Relaxed structures from a DFT study of an adlayer of tmeda on Co(0001)

They can include metastable forms and reference structures, such as a clean host or a free molecule. Learned potentials proposed many of the starting structures, and made any amorphous part.

A slab (C6Co64H16N2, net moment 103.6 μB), relaxed in rev-vdW-DF2 with the first 32 atoms held:
88
Lattice="9.913 0 0 -4.9565 8.5849 0 0 0 27.5" pbc="T T F"
Co 0 1.431 6
Co 2.478 1.431 6
Co 4.957 1.431 6
Co 7.435 1.431 6
Co -1.239 3.577 6
Co 1.239 3.577 6
Co 3.717 3.577 6
Co 6.196 3.577 6
Co -2.478 5.723 6
Co 0 5.723 6
Co 2.478 5.723 6
Co 4.957 5.723 6
Co -3.717 7.87 6
Co -1.239 7.87 6
Co 1.239 7.87 6
Co 3.717 7.87 6
Co 1.239 0.715 8.001
Co 3.717 0.715 8.001
Co 6.196 0.715 8.001
Co 8.674 0.715 8.001
Co 0 2.862 8.001
Co 2.478 2.862 8.001
Co 4.957 2.862 8.001
Co 7.435 2.862 8.001
Co -1.239 5.008 8.001
Co 1.239 5.008 8.001
Co 3.717 5.008 8.001
Co 6.196 5.008 8.001
Co -2.478 7.154 8.001
Co 0 7.154 8.001
Co 2.478 7.154 8.001
Co 4.957 7.154 8.001
Co 0.013 1.426 10.032
Co 7.447 1.432 10.024
Co -1.23 3.571 10.04
Co 1.247 3.564 10.025
Co 3.72 3.575 10.019
Co 6.207 3.573 10.03
Co -2.469 5.718 10.034
Co 0.003 5.713 10.021
Co 4.968 5.72 10.032
Co -3.714 7.867 10.03
Co 2.507 1.41 10.068
Co 4.942 1.414 10.054
Co 2.486 5.745 10.059
Co -1.235 7.886 10.056
Co 1.264 7.854 10.051
Co 3.705 7.853 10.067
Co 6.222 0.74 11.935
Co 4.969 2.886 11.945
Co 1.235 4.982 11.944
Co -0.011 7.126 11.933
Co 1.234 0.709 11.973
Co 8.694 0.729 11.967
Co 0.007 2.855 11.986
Co 2.477 2.865 11.953
Co 7.444 2.868 11.98
Co -1.24 4.999 11.979
Co 3.731 5.005 11.953
Co 6.204 5.006 11.986
Co -2.492 7.138 11.965
Co 4.967 7.15 11.973
Co 3.743 0.699 12.161
Co 2.461 7.167 12.168
H 6.064 0.943 14.126
H 0.125 6.92 14.124
N 4.005 0.719 14.438
N 2.184 7.147 14.441
H 4.507 2.781 14.452
H 1.688 5.083 14.461
H 2.757 2.424 14.564
H 3.436 5.446 14.571
C 5.405 0.384 14.824
H 8.031 0.474 14.755
H -1.845 7.394 14.752
C 0.782 7.48 14.824
H 2.014 0.197 14.857
C 3.758 2.104 14.893
C 2.435 5.764 14.899
H 4.172 7.672 14.869
C 3.162 8.026 15.117
C -1.933 8.428 15.111
H 5.599 0.799 15.835
H 0.585 7.064 15.835
H 3.822 2.162 16
H 2.371 5.709 16.007
H 3.022 7.997 16.217
H -1.8 8.459 16.212

A slab (C6Co64H16N2, net moment 103.7 μB), relaxed in rev-vdW-DF2 with the first 32 atoms held:
88
Lattice="9.913 0 0 -4.9565 8.5849 0 0 0 27.5" pbc="T T F"
Co 0 1.431 6
Co 2.478 1.431 6
Co 4.957 1.431 6
Co 7.435 1.431 6
Co -1.239 3.577 6
Co 1.239 3.577 6
Co 3.717 3.577 6
Co 6.196 3.577 6
Co -2.478 5.723 6
Co 0 5.723 6
Co 2.478 5.723 6
Co 4.957 5.723 6
Co -3.717 7.87 6
Co -1.239 7.87 6
Co 1.239 7.87 6
Co 3.717 7.87 6
Co 1.239 0.715 8.001
Co 3.717 0.715 8.001
Co 6.196 0.715 8.001
Co 8.674 0.715 8.001
Co 0 2.862 8.001
Co 2.478 2.862 8.001
Co 4.957 2.862 8.001
Co 7.435 2.862 8.001
Co -1.239 5.008 8.001
Co 1.239 5.008 8.001
Co 3.717 5.008 8.001
Co 6.196 5.008 8.001
Co -2.478 7.154 8.001
Co 0 7.154 8.001
Co 2.478 7.154 8.001
Co 4.957 7.154 8.001
Co 0 1.421 10.007
Co 2.49 1.428 10.017
Co 4.969 1.428 10.03
Co 7.439 1.425 10.029
Co 1.252 3.575 10.015
Co 3.731 3.576 10.03
Co 6.207 3.581 10.032
Co 2.49 5.723 10.029
Co 4.972 5.718 10.033
Co 1.243 7.862 10.03
Co 3.722 7.864 10.027
Co -1.238 3.598 10.055
Co -2.441 5.737 10.131
Co -0.013 5.707 10.068
Co -3.689 7.845 10.057
Co -1.249 7.854 10.068
Co 1.234 0.741 11.925
Co 0.022 2.834 11.924
Co 1.274 5.007 11.949
Co 3.737 0.74 11.955
Co 6.196 0.702 11.979
Co 8.669 0.711 11.952
Co 7.422 2.836 11.955
Co 2.497 2.862 11.953
Co 4.965 2.866 11.979
Co 3.727 5.003 11.98
Co 6.189 5.001 11.979
Co 4.935 7.142 11.95
Co 0.009 7.15 11.971
Co 2.474 7.154 11.979
Co -1.215 4.947 12.186
Co -2.495 7.213 12.187
H 0.606 0.448 14.292
H 0.623 3.132 14.298
H 1.136 4.838 14.438
H 5.052 7.325 14.426
N -0.966 4.528 14.493
N -2.76 7.639 14.493
H 2.853 1.054 14.555
H 8.291 2.528 14.559
H 6.645 5.642 14.714
H -0.46 6.526 14.713
H 6.991 3.71 14.763
C 0.41 4.09 14.798
C -4.139 8.074 14.791
H -0.807 8.457 14.78
C 3.104 0.091 15.026
C -1.879 3.493 15.022
C -1.15 5.817 15.195
C -2.577 6.351 15.195
H 0.537 3.962 15.894
H -4.273 8.198 15.887
H 2.987 0.181 16.127
H -1.774 3.41 16.124
H -0.811 5.69 16.245
H -2.915 6.478 16.246

A slab (C12Co64H32N4, net moment 103.7 μB), relaxed in rev-vdW-DF2 with the first 32 atoms held:
112
Lattice="9.913 0 0 -4.9565 8.5849 0 0 0 27.5" pbc="T T F"
Co 0 1.431 6
Co 2.478 1.431 6
Co 4.957 1.431 6
Co 7.435 1.431 6
Co -1.239 3.577 6
Co 1.239 3.577 6
Co 3.717 3.577 6
Co 6.196 3.577 6
Co -2.478 5.723 6
Co 0 5.723 6
Co 2.478 5.723 6
Co 4.957 5.723 6
Co -3.717 7.87 6
Co -1.239 7.87 6
Co 1.239 7.87 6
Co 3.717 7.87 6
Co 1.239 0.715 8.001
Co 3.717 0.715 8.001
Co 6.196 0.715 8.001
Co 8.674 0.715 8.001
Co 0 2.862 8.001
Co 2.478 2.862 8.001
Co 4.957 2.862 8.001
Co 7.435 2.862 8.001
Co -1.239 5.008 8.001
Co 1.239 5.008 8.001
Co 3.717 5.008 8.001
Co 6.196 5.008 8.001
Co -2.478 7.154 8.001
Co 0 7.154 8.001
Co 2.478 7.154 8.001
Co 4.957 7.154 8.001
Co 2.489 1.426 10.022
Co 4.971 1.43 10.03
Co -1.231 3.569 10.02
Co 1.251 3.574 10.019
Co 3.73 3.575 10.035
Co 6.203 3.568 10.03
Co -2.473 5.719 10.021
Co 2.492 5.723 10.03
Co 4.961 5.721 10.028
Co -3.71 7.867 10.025
Co -0.008 1.415 10.06
Co 7.462 1.409 10.068
Co 0.01 5.74 10.06
Co -1.212 7.855 10.064
Co 1.224 7.851 10.067
Co 3.721 7.892 10.065
Co 0.018 2.887 11.941
Co -1.25 4.982 11.942
Co 1.275 0.711 11.951
Co 3.728 0.729 11.962
Co 6.196 0.712 11.969
Co 2.495 2.866 11.96
Co 4.964 2.86 11.98
Co 7.428 2.87 11.964
Co 1.26 4.997 11.96
Co 3.726 5.007 11.979
Co 6.189 5 11.962
Co -2.5 7.149 11.951
Co 4.959 7.139 11.963
Co 2.486 7.151 11.968
Co 8.708 0.74 12.175
Co -0.029 7.125 12.178
H 0.638 2.333 14.31
H -1.86 5.563 14.303
H 1.16 0.633 14.362
H -2.368 7.264 14.416
N 9.004 0.952 14.531
N -0.299 6.931 14.519
H 5.87 0.056 14.619
H 1.669 6.154 14.627
H 7.038 1.726 14.674
H 2.706 2.761 14.725
H -1.587 2.943 14.687
H 0.379 4.939 14.68
H 5.931 5.278 14.745
H 2.824 7.838 14.671
H 4.125 0.367 14.82
C 0.479 1.371 14.831
C -1.682 6.51 14.846
H 4.57 7.512 14.802
C 0.669 5.942 15.03
C 8.046 1.943 15.053
C 3.768 8.205 15.09
C -0.012 8.265 15.072
C 2.875 2.78 15.813
C 5.81 5.188 15.837
H 3.964 2.797 15.969
H 4.73 5.198 16.047
H 0.715 5.949 16.138
H 8.024 1.948 16.162
H 2.453 3.731 16.218
H 6.214 4.196 16.152
H 0.111 8.241 16.175
H 3.687 8.225 16.196
C 0.866 1.498 16.31
C -2.02 6.339 16.332
N 2.315 1.604 16.465
N -3.467 6.293 16.542
H -1.534 5.417 16.736
H 0.353 2.376 16.775
H 0.549 0.597 16.858
H -1.635 7.196 16.908
C 2.685 1.582 17.87
H 3.782 1.58 17.965
C 6.137 6.229 17.96
H 5.047 6.276 18.105
H 2.291 0.675 18.35
H 2.294 2.465 18.43
H 6.506 5.289 18.436
H -3.317 7.078 18.488

A slab (C12Co64H32N4, net moment 103.7 μB), relaxed in rev-vdW-DF2 with the first 32 atoms held:
112
Lattice="9.913 0 0 -4.9565 8.5849 0 0 0 27.5" pbc="T T F"
Co 0 1.431 6
Co 2.478 1.431 6
Co 4.957 1.431 6
Co 7.435 1.431 6
Co -1.239 3.577 6
Co 1.239 3.577 6
Co 3.717 3.577 6
Co 6.196 3.577 6
Co -2.478 5.723 6
Co 0 5.723 6
Co 2.478 5.723 6
Co 4.957 5.723 6
Co -3.717 7.87 6
Co -1.239 7.87 6
Co 1.239 7.87 6
Co 3.717 7.87 6
Co 1.239 0.715 8.001
Co 3.717 0.715 8.001
Co 6.196 0.715 8.001
Co 8.674 0.715 8.001
Co 0 2.862 8.001
Co 2.478 2.862 8.001
Co 4.957 2.862 8.001
Co 7.435 2.862 8.001
Co -1.239 5.008 8.001
Co 1.239 5.008 8.001
Co 3.717 5.008 8.001
Co 6.196 5.008 8.001
Co -2.478 7.154 8.001
Co 0 7.154 8.001
Co 2.478 7.154 8.001
Co 4.957 7.154 8.001
Co 2.49 1.423 10.023
Co 4.971 1.427 10.031
Co -1.231 3.567 10.02
Co 1.251 3.57 10.019
Co 3.731 3.572 10.035
Co 6.203 3.565 10.03
Co -2.472 5.717 10.021
Co 2.493 5.721 10.029
Co 4.961 5.718 10.027
Co -3.709 7.865 10.025
Co -0.007 1.412 10.06
Co 7.463 1.406 10.068
Co 0.011 5.737 10.06
Co 1.224 7.849 10.067
Co -1.211 7.853 10.065
Co 3.722 7.89 10.064
Co 0.018 2.883 11.941
Co -1.251 4.978 11.942
Co 1.276 0.708 11.952
Co 3.73 0.724 11.964
Co 6.196 0.708 11.97
Co 2.496 2.862 11.96
Co 4.964 2.856 11.981
Co 7.429 2.865 11.965
Co 1.262 4.992 11.959
Co 3.727 5.004 11.978
Co 6.19 4.996 11.962
Co -2.498 7.146 11.951
Co 2.486 7.147 11.966
Co 4.961 7.134 11.96
Co 8.709 0.734 12.174
Co -0.027 7.118 12.179
H 1.166 0.602 14.316
H 0.637 2.3 14.32
H -1.858 5.528 14.289
N 9.011 0.907 14.517
N -0.286 6.879 14.532
H -2.354 7.227 14.466
H 5.885 0.001 14.649
H 1.682 6.098 14.617
H 2.837 7.786 14.643
H 7.044 1.676 14.682
H 2.679 2.787 14.745
H -1.583 2.895 14.698
H 0.39 4.884 14.657
H 5.927 5.276 14.748
C 0.487 1.324 14.815
H 4.584 7.466 14.766
H 4.142 0.31 14.873
C -1.667 6.454 14.861
C 0.683 5.881 15.021
C 8.054 1.892 15.056
C 0.008 8.204 15.104
C 3.78 8.153 15.064
C 2.868 2.751 15.829
C 5.816 5.143 15.836
H 3.96 2.778 15.966
H 6.204 4.131 16.103
H 4.739 5.165 16.06
H 0.736 5.87 16.129
H 8.041 1.885 16.165
H 0.141 8.161 16.205
H 3.702 8.163 16.17
C 0.892 1.403 16.292
H 2.438 3.672 16.294
C -1.986 6.231 16.346
N 2.341 1.532 16.427
N -3.429 6.204 16.579
H -1.512 5.284 16.703
H 0.604 0.474 16.807
H 0.368 2.252 16.797
H -1.572 7.054 16.951
C 2.74 1.436 17.82
H 3.839 1.45 17.894
C 6.199 6.076 17.999
H 5.113 6.132 18.167
H 2.371 0.495 18.253
H 2.346 2.278 18.438
H 6.563 5.11 18.422
H -3.232 6.892 18.558

A slab (C12Co64H32N4, net moment 103.7 μB), relaxed in rev-vdW-DF2 with the first 32 atoms held:
112
Lattice="9.913 0 0 -4.9565 8.5849 0 0 0 27.5" pbc="T T F"
Co 0 1.431 6
Co 2.478 1.431 6
Co 4.957 1.431 6
Co 7.435 1.431 6
Co -1.239 3.577 6
Co 1.239 3.577 6
Co 3.717 3.577 6
Co 6.196 3.577 6
Co -2.478 5.723 6
Co 0 5.723 6
Co 2.478 5.723 6
Co 4.957 5.723 6
Co -3.717 7.87 6
Co -1.239 7.87 6
Co 1.239 7.87 6
Co 3.717 7.87 6
Co 1.239 0.715 8.001
Co 3.717 0.715 8.001
Co 6.196 0.715 8.001
Co 8.674 0.715 8.001
Co 0 2.862 8.001
Co 2.478 2.862 8.001
Co 4.957 2.862 8.001
Co 7.435 2.862 8.001
Co -1.239 5.008 8.001
Co 1.239 5.008 8.001
Co 3.717 5.008 8.001
Co 6.196 5.008 8.001
Co -2.478 7.154 8.001
Co 0 7.154 8.001
Co 2.478 7.154 8.001
Co 4.957 7.154 8.001
Co 0.007 1.421 10.029
Co 2.487 1.423 10.022
Co 4.968 1.427 10.019
Co 7.448 1.429 10.036
Co -1.234 3.573 10.031
Co 1.246 3.57 10.022
Co 6.21 3.576 10.029
Co 0.007 5.719 10.021
Co 1.251 7.865 10.019
Co 3.732 7.868 10.031
Co 3.728 3.593 10.062
Co -2.474 5.744 10.066
Co 2.507 5.708 10.063
Co 4.941 5.704 10.067
Co -3.689 7.845 10.066
Co -1.248 7.854 10.058
Co 3.737 0.737 11.942
Co 2.468 2.838 11.948
Co 1.214 5.003 11.944
Co 0.037 7.147 11.943
Co 1.229 0.717 11.958
Co 6.213 0.719 11.958
Co 8.682 0.714 11.982
Co -0.007 2.853 11.966
Co 4.983 2.853 11.958
Co 7.443 2.86 11.981
Co -1.231 4.991 11.966
Co 6.2 5.002 11.968
Co 4.957 7.15 11.968
Co 2.486 7.166 11.962
Co 3.686 4.984 12.184
Co -2.44 7.168 12.171
H 1.556 3.796 14.233
H 3.701 0.667 14.327
H -0.138 7.873 14.3
H 2.978 2.75 14.431
N 3.377 4.791 14.516
N -2.15 7.361 14.51
H 1.808 6.197 14.639
H 5.656 7.321 14.622
H 1.416 0.352 14.708
H 6.248 0.907 14.721
H -2.557 5.286 14.668
H 5.382 5.336 14.733
H 3.448 6.894 14.693
H 5.089 3.578 14.753
C 2.477 3.65 14.826
H -0.843 5.726 14.784
C -1.029 8.281 14.81
H -0.211 3.01 15.007
C 2.825 6.055 15.035
C -3.418 7.894 15.038
C 4.708 4.553 15.091
C -1.859 6.029 15.075
C 6.336 1.08 15.806
H 6.881 2.026 15.937
C -0.281 3.121 16.101
H 2.784 6.06 16.143
H -3.466 7.846 16.145
H 6.955 0.26 16.243
H 4.693 4.572 16.201
H -1.929 6.035 16.182
C 2.097 3.445 16.3
H -1.264 3.56 16.328
C -0.717 8.546 16.29
N 5.027 1.183 16.438
H 2.147 2.357 16.543
H -0.244 2.101 16.553
N 0.773 3.984 16.618
H -0.189 7.669 16.739
H 3.306 0.104 16.858
H 2.834 3.932 16.958
C 5.159 1.55 17.837
H 5.702 2.504 17.919
C 0.612 4.181 18.05
H 4.164 1.676 18.29
H -0.377 4.618 18.255
H 5.717 0.787 18.431
H 1.38 4.876 18.422
H 0.691 3.231 18.628

A slab (C12Co64H32N4, net moment 103.7 μB), relaxed in rev-vdW-DF2 with the first 32 atoms held:
112
Lattice="9.913 0 0 -4.9565 8.5849 0 0 0 27.5" pbc="T T F"
Co 0 1.431 6
Co 2.478 1.431 6
Co 4.957 1.431 6
Co 7.435 1.431 6
Co -1.239 3.577 6
Co 1.239 3.577 6
Co 3.717 3.577 6
Co 6.196 3.577 6
Co -2.478 5.723 6
Co 0 5.723 6
Co 2.478 5.723 6
Co 4.957 5.723 6
Co -3.717 7.87 6
Co -1.239 7.87 6
Co 1.239 7.87 6
Co 3.717 7.87 6
Co 1.239 0.715 8.001
Co 3.717 0.715 8.001
Co 6.196 0.715 8.001
Co 8.674 0.715 8.001
Co 0 2.862 8.001
Co 2.478 2.862 8.001
Co 4.957 2.862 8.001
Co 7.435 2.862 8.001
Co -1.239 5.008 8.001
Co 1.239 5.008 8.001
Co 3.717 5.008 8.001
Co 6.196 5.008 8.001
Co -2.478 7.154 8.001
Co 0 7.154 8.001
Co 2.478 7.154 8.001
Co 4.957 7.154 8.001
Co 2.489 1.426 10.022
Co 4.971 1.428 10.031
Co -1.231 3.567 10.022
Co 1.25 3.571 10.023
Co 3.729 3.573 10.038
Co 6.202 3.564 10.028
Co -2.473 5.715 10.018
Co 2.492 5.721 10.031
Co 4.959 5.718 10.029
Co -3.712 7.865 10.02
Co -0.009 1.414 10.062
Co 7.463 1.406 10.068
Co 0.01 5.738 10.06
Co 1.224 7.849 10.067
Co -1.213 7.855 10.062
Co 3.72 7.89 10.068
Co 1.278 0.708 11.944
Co 0.02 2.881 11.949
Co -1.25 4.98 11.941
Co -2.502 7.146 11.941
Co 3.722 0.728 11.963
Co 6.2 0.711 11.968
Co 2.494 2.862 11.968
Co 4.965 2.858 11.982
Co 7.426 2.863 11.963
Co 1.261 5 11.961
Co 3.722 5.003 11.983
Co 6.19 4.994 11.959
Co 2.481 7.148 11.972
Co 4.96 7.135 11.963
Co 8.713 0.732 12.184
Co -0.036 7.128 12.174
H 0.809 2.132 14.212
H -1.483 5.209 14.334
H -2.44 6.703 14.339
H 5.174 0.422 14.541
N 9.052 0.901 14.521
N -0.368 6.971 14.519
H -0.711 2.979 14.553
H 4.25 7.381 14.627
H -4.103 8.253 14.614
H 7.186 1.859 14.743
H 0.831 5.251 14.737
H 1.733 6.771 14.717
H 3.444 0.137 14.809
H 7.158 0.082 14.809
H 6.255 4.634 14.758
C -1.59 6.192 14.83
C -0.087 2.123 14.862
H 2.592 2.891 14.975
C -0.503 8.346 15.038
C 4.782 8.271 15
C 7.715 0.97 15.118
C 0.814 6.296 15.084
C 6.053 4.614 15.841
H 4.962 4.545 15.965
C 2.711 2.719 16.057
H 4.825 8.226 16.105
H -0.343 8.394 16.134
H 7.75 0.997 16.228
H 3.72 2.312 16.218
H 0.81 6.319 16.193
C 0.356 2.276 16.325
H 6.512 3.689 16.267
C -1.94 6.016 16.317
N 6.539 5.82 16.495
N 1.715 1.784 16.56
H 0.271 3.348 16.623
H 2.649 3.709 16.572
H -1.359 5.168 16.758
H -1.665 6.921 16.882
H -0.329 1.726 16.991
C 6.18 5.826 17.901
C 1.941 1.504 17.968
H 5.087 5.747 18.004
H 2.956 1.1 18.106
H 1.218 0.754 18.323
H -3.406 6.767 18.369
H 6.639 4.981 18.467
H 1.845 2.411 18.61

A slab (C18Co64H48N6, net moment 103.8 μB), relaxed in rev-vdW-DF2 with the first 32 atoms held:
136
Lattice="9.913 0 0 -4.9565 8.5849 0 0 0 27.5" pbc="T T F"
Co 0 1.431 6
Co 2.478 1.431 6
Co 4.957 1.431 6
Co 7.435 1.431 6
Co -1.239 3.577 6
Co 1.239 3.577 6
Co 3.717 3.577 6
Co 6.196 3.577 6
Co -2.478 5.723 6
Co 0 5.723 6
Co 2.478 5.723 6
Co 4.957 5.723 6
Co -3.717 7.87 6
Co -1.239 7.87 6
Co 1.239 7.87 6
Co 3.717 7.87 6
Co 1.239 0.715 8.001
Co 3.717 0.715 8.001
Co 6.196 0.715 8.001
Co 8.674 0.715 8.001
Co 0 2.862 8.001
Co 2.478 2.862 8.001
Co 4.957 2.862 8.001
Co 7.435 2.862 8.001
Co -1.239 5.008 8.001
Co 1.239 5.008 8.001
Co 3.717 5.008 8.001
Co 6.196 5.008 8.001
Co -2.478 7.154 8.001
Co 0 7.154 8.001
Co 2.478 7.154 8.001
Co 4.957 7.154 8.001
Co 0.01 1.425 10.044
Co 2.486 1.422 10.039
Co 4.965 1.427 10.036
Co 7.446 1.423 10.035
Co -1.227 3.571 10.034
Co 1.247 3.568 10.033
Co 3.726 3.57 10.039
Co 6.204 3.569 10.035
Co -2.471 5.718 10.028
Co 2.491 5.718 10.028
Co 4.966 5.719 10.035
Co -3.708 7.869 10.036
Co 3.727 7.868 10.035
Co 0.01 5.743 10.063
Co -1.21 7.855 10.066
Co 1.228 7.854 10.065
Co 1.246 0.714 11.989
Co 3.716 0.727 11.972
Co 6.21 0.729 11.968
Co 8.68 0.715 11.983
Co 0.008 2.853 11.982
Co 2.486 2.857 11.987
Co 4.963 2.861 11.983
Co 7.439 2.853 11.979
Co -1.24 4.989 11.957
Co 1.264 4.982 11.952
Co 3.729 4.997 11.976
Co 6.194 4.999 11.968
Co 4.961 7.148 11.981
Co -2.494 7.153 11.957
Co 2.501 7.152 11.96
Co 0.005 7.155 12.166
H -0.967 5.165 14.04
N -0.002 7.003 14.389
H 1.57 5.571 14.453
H 4.882 7.171 14.497
H 2.091 7.281 14.481
H -2.025 6.481 14.635
H 3.65 0.063 14.709
H 5.399 0.464 14.674
H 6.991 4.165 14.734
H -0.298 1.047 14.802
C -1.042 6.002 14.77
C 1.336 6.57 14.854
C -0.303 8.314 15.015
H 8.051 2.96 15.523
C 5.185 7.145 15.563
C 7.28 3.742 15.71
H 5.822 6.263 15.729
C 0.1 0.942 15.827
H 3.744 2.736 15.906
H 2.167 3.555 15.874
N -4.003 8.356 15.896
H 1.381 6.544 15.959
H 0.682 1.846 16.061
H 6.389 3.256 16.133
H 3.671 4.509 16.074
H -0.262 8.243 16.119
H -0.103 4.636 16.16
C -0.921 5.398 16.172
H 4.25 7.018 16.159
C 3.159 3.559 16.349
H 9.141 0.898 16.523
N -2.168 4.785 16.621
H -0.623 6.155 16.917
H -2.406 7.518 16.951
C -3.2 8.263 17.112
H 2.239 0.659 17.261
H 3.052 6.005 17.636
H 2.293 8.187 17.597
N 3.028 3.346 17.785
H 1.13 4.192 17.884
H 4.928 2.494 18.022
H -1.178 3.491 18.02
C -1.983 4.262 17.969
H 5.574 6.818 18.233
H 7 3.798 18.321
H 4.902 4.256 18.312
C 4.322 3.315 18.441
C 2.078 4.242 18.444
C -3.947 7.837 18.386
C 2.496 5.725 18.547
C 1.759 8.019 18.545
H 5.825 0.082 18.564
H -1.722 5.087 18.649
N 1.348 6.625 18.649
H -4.823 8.5 18.582
H 2.59 1.185 19.239
H 3.196 5.873 19.405
H 2.431 8.33 19.378
H 4.195 3.135 19.52
H 1.884 3.832 19.451
N -3.052 7.796 19.544
H 0.251 5.372 19.947
C 0.586 6.416 19.875
H -0.309 7.057 19.865
C 2.2 0.548 20.043
H 6.147 5.944 20.236
H 1.291 1.046 20.46
C -3.596 6.966 20.608
H 2.952 0.49 20.845
H 1.187 6.649 20.785
H 5.352 7.357 21.006
H -2.881 6.916 21.444

A slab (C18Co64H48N6, net moment 103.7 μB), relaxed in rev-vdW-DF2 with the first 32 atoms held:
136
Lattice="9.913 0 0 -4.9565 8.5849 0 0 0 27.5" pbc="T T F"
Co 0 1.431 6
Co 2.478 1.431 6
Co 4.957 1.431 6
Co 7.435 1.431 6
Co -1.239 3.577 6
Co 1.239 3.577 6
Co 3.717 3.577 6
Co 6.196 3.577 6
Co -2.478 5.723 6
Co 0 5.723 6
Co 2.478 5.723 6
Co 4.957 5.723 6
Co -3.717 7.87 6
Co -1.239 7.87 6
Co 1.239 7.87 6
Co 3.717 7.87 6
Co 1.239 0.715 8.001
Co 3.717 0.715 8.001
Co 6.196 0.715 8.001
Co 8.674 0.715 8.001
Co 0 2.862 8.001
Co 2.478 2.862 8.001
Co 4.957 2.862 8.001
Co 7.435 2.862 8.001
Co -1.239 5.008 8.001
Co 1.239 5.008 8.001
Co 3.717 5.008 8.001
Co 6.196 5.008 8.001
Co -2.478 7.154 8.001
Co 0 7.154 8.001
Co 2.478 7.154 8.001
Co 4.957 7.154 8.001
Co 0.014 1.423 10.05
Co 2.48 1.419 10.044
Co 4.963 1.427 10.028
Co 7.447 1.425 10.031
Co -1.227 3.571 10.035
Co 1.245 3.569 10.033
Co 3.725 3.569 10.033
Co 6.206 3.572 10.036
Co -2.47 5.717 10.034
Co 2.489 5.715 10.024
Co 4.968 5.717 10.033
Co -3.705 7.871 10.042
Co 3.729 7.867 10.03
Co 0.008 5.742 10.066
Co -1.21 7.852 10.068
Co 1.228 7.852 10.06
Co 2.505 7.146 11.949
Co 1.244 0.708 12.021
Co 3.715 0.727 11.964
Co 6.207 0.731 11.953
Co 8.674 0.713 11.974
Co 0.006 2.861 11.981
Co 2.483 2.858 11.978
Co 4.964 2.861 11.971
Co 7.441 2.862 11.981
Co -1.239 4.988 11.968
Co 1.256 4.984 11.956
Co 3.73 5.001 11.966
Co 6.2 5.001 11.98
Co -2.485 7.147 11.969
Co 4.965 7.142 11.972
Co 0.01 7.156 12.172
H 2.223 7.025 14.35
H 8.487 0.24 14.395
N 0.11 7.162 14.406
H 5.881 0.533 14.466
H 1.365 5.462 14.464
H -1.964 6.855 14.533
H -0.986 5.387 14.552
H 4.105 0.449 14.65
H 4.226 2.979 14.723
C 1.368 6.506 14.815
H -0.874 1.862 14.863
H 4.832 6.913 14.878
C 0.099 8.548 14.924
C -1.05 6.409 14.961
H 2.579 3.554 15.059
C 8.991 0.815 15.195
H 3.975 4.68 15.16
N 0.411 0.287 15.387
C 3.631 3.642 15.374
C 5.333 7.454 15.7
H -0.941 3.82 15.757
H -3.567 7.05 15.806
H 1.498 6.518 15.912
H 1.156 2.123 15.974
H 0.22 8.569 16.024
H 8.34 0.758 16.102
H 2.267 0.776 16.212
C 1.214 1.079 16.318
H 5.731 2.488 16.528
C -1.138 6.381 16.497
H 4.795 7.24 16.647
N 3.785 3.229 16.758
C -1.196 3.986 16.812
H -1.646 7.29 16.853
H 5.69 4.193 17.03
N -1.917 5.238 16.982
H 3.326 5.907 16.977
H -0.129 6.37 16.963
H 8.086 3.146 17.139
C 5.184 3.215 17.154
H 1.871 3.804 17.316
H -0.256 3.966 17.409
H 2.333 7.887 17.597
C 2.902 3.911 17.693
C 0.805 1.001 17.809
H -0.243 0.663 17.875
H 3.416 0.952 17.935
C 3.133 5.411 17.939
H 5.269 2.898 18.207
H 0.825 2.014 18.271
C -2.247 5.435 18.388
N 1.949 6.04 18.528
H -2.848 6.349 18.49
N 1.614 0.064 18.597
H 4.038 5.57 18.575
C 2.068 7.489 18.588
H 2.958 3.37 18.651
H 7.089 4.576 18.762
C 2.958 0.563 18.856
H 1.104 7.929 18.891
H -1.334 5.529 19.022
H 2.84 7.831 19.313
H -1.373 8.334 19.254
H 2.955 1.388 19.606
H 4.947 7.846 19.664
H 1.382 4.434 19.78
C 1.624 5.504 19.841
C -3.992 8.318 19.854
H 0.741 6.024 20.241
H -3.37 7.609 20.421
H 0.801 0.63 20.497
H 2.459 5.633 20.569
